Relaxed crystal structures

Ba4In2Te2S5 (P4/mbm), relaxed in r2SCAN+rVV10:
{"group": "P4/mbm", "cell": {"a": 8.37, "c": 11.042}, "sites": [["Ba", "4e", 0, 0, 0.2815], ["Ba", "4g", 0.1576, 0.6576, 0], ["In", "4f", 0, 0.5, 0.3396], ["Te", "4h", 0.185, 0.685, 0.5], ["S", "2a", 0, 0, 0], ["S", "8k", 0.3433, 0.8433, 0.1952]]}

BaS2 (C2/c), relaxed in r2SCAN+rVV10:
{"group": "C2/c", "cell": {"a": 9.302, "b": 4.739, "c": 9.03, "beta": 118.32}, "sites": [["Ba", "4e", 0, 0.1437, 0.25], ["S", "8f", 0.1612, 0.353, 0.0221]]}

In7Te10 (R32), relaxed in r2SCAN+rVV10:
{"group": "R32", "cell": {"a": 14.998, "c": 19.016}, "sites": [["In", "6c", 0, 0, 0.073], ["In", "18f", -0.001, 0.5789, 0.2512], ["In", "18f", 0.0833, 0.8884, 0.2699], ["Te", "6c", 0, 0, 0.3362], ["Te", "9d", 0.402, 0, 0], ["Te", "9e", 0.8366, 0, 0.5], ["Te", "18f", 0.0297, 0.5642, 0.398], ["Te", "18f", 0.0444, 0.1933, 0.1299]]}

In2Te2S (Imm2), relaxed in r2SCAN+rVV10:
{"group": "Imm2", "cell": {"a": 4.362, "b": 12.73, "c": 5.889}, "sites": [["In", "4d", 0, 0.1507, 0], ["Te", "4d", 0, 0.3532, 0.1906], ["S", "2a", 0, 0, 0.2505]]}

In2Te2S (Cc), relaxed in r2SCAN+rVV10:
{"group": "Cc", "cell": {"a": 7.372, "b": 12.635, "c": 7.522, "beta": 109.84}, "sites": [["In", "4a", 0.022, 0.4085, 0.008], ["In", "4a", 0.9667, 0.7596, -0.004], ["Te", "4a", 0.3225, 0.0742, 0.1133], ["Te", "4a", 0.3651, 0.719, 0.1016], ["S", "4a", 0.3702, 0.4127, 0.1372]]}

In2Te3 (Cc), relaxed in r2SCAN+rVV10:
{"group": "Cc", "cell": {"a": 7.607, "b": 13.177, "c": 7.591, "beta": 109.17}, "sites": [["In", "4a", 0.012, 0.4133, 0.005], ["In", "4a", 0.9844, 0.7528, 1.0009], ["Te", "4a", 0.3294, 0.0782, 0.1127], ["Te", "4a", 0.3769, 0.7287, 0.1081], ["Te", "4a", 0.3905, 0.4242, 0.1552]]}

BaTeS3 (Pnma), relaxed in r2SCAN+rVV10:
{"group": "Pnma", "cell": {"a": 7.435, "b": 6.912, "c": 10.981}, "sites": [["Ba", "4c", 0.245, 0.25, 0.0869], ["Te", "4c", 0.4767, 0.25, 0.7552], ["S", "4c", 0.1309, 0.25, 0.5556], ["S", "8d", 0.1232, 0.514, 0.8416]]}
